Relaxed structures from a DFT study of gaseous InMe3(PH3); name: trimethyl(phosphine)indium

They can include metastable forms and fragments. An ion may have rearranged or come apart. Learned potentials proposed many of the starting structures.

The neutral form of InMe3(PH3) (3 C, 12 H, 1 In and 1 P atoms, singlet), relaxed in ωB97X-D3(BJ):
17
pbc="F F F"
In -0.02 -0.483 0.368
C 1.385 -1.678 -0.767
H 1.534 -2.655 -0.278
H 1.02 -1.874 -1.788
H 2.37 -1.191 -0.837
C -2.141 -0.852 0.141
H -2.742 0.007 0.479
H -2.442 -1.723 0.747
H -2.407 -1.072 -0.905
C 0.68 0.59 2.114
H 1.685 1.013 1.956
H -0.003 1.409 2.389
H 0.743 -0.091 2.979
P 0.066 1.731 -1.334
H -0.307 1.605 -2.689
H -0.713 2.869 -1.033
H 1.293 2.397 -1.541

The cation of InMe3(PH3) (3 C, 12 H, 1 In and 1 P atoms, charge +1, doublet), relaxed in ωB97X-D3(BJ):
17
pbc="F F F"
In -0.209 -0.656 -0.182
C 1.608 -1.605 -0.677
H 1.762 -2.489 -0.041
H 1.579 -1.93 -1.728
H 2.451 -0.913 -0.542
C -2.262 -0.65 0.301
H -2.553 0.321 0.727
H -2.484 -1.444 1.028
H -2.854 -0.831 -0.609
C 0.615 0.365 2.069
H 1.612 0.678 1.743
H -0.166 1.122 2.194
H 0.529 -0.563 2.644
P 0.051 1.731 -1.486
H -0.284 1.721 -2.854
H -0.724 2.82 -1.044
H 1.327 2.323 -1.543

The anion of InMe3(PH3) (3 C, 12 H, 1 In and 1 P atoms, charge -1, doublet), relaxed in ωB97X-D3(BJ):
17
pbc="F F F"
In 0.581 -1.204 0.659
C -0.523 -1.645 -1.228
H -0.909 -2.679 -1.233
H 0.135 -1.526 -2.108
H -1.384 -0.962 -1.347
C -0.872 -0.493 2.194
H -1.423 0.396 1.831
H -1.615 -1.273 2.434
H -0.359 -0.212 3.13
C 2.113 0.383 0.313
H 1.706 1.392 0.514
H 2.48 0.361 -0.729
H 2.982 0.241 0.977
P -0.487 2.313 -1.3
H -1.707 2.12 -2.005
H -0.89 1.554 -0.177
H 0.173 1.234 -1.929
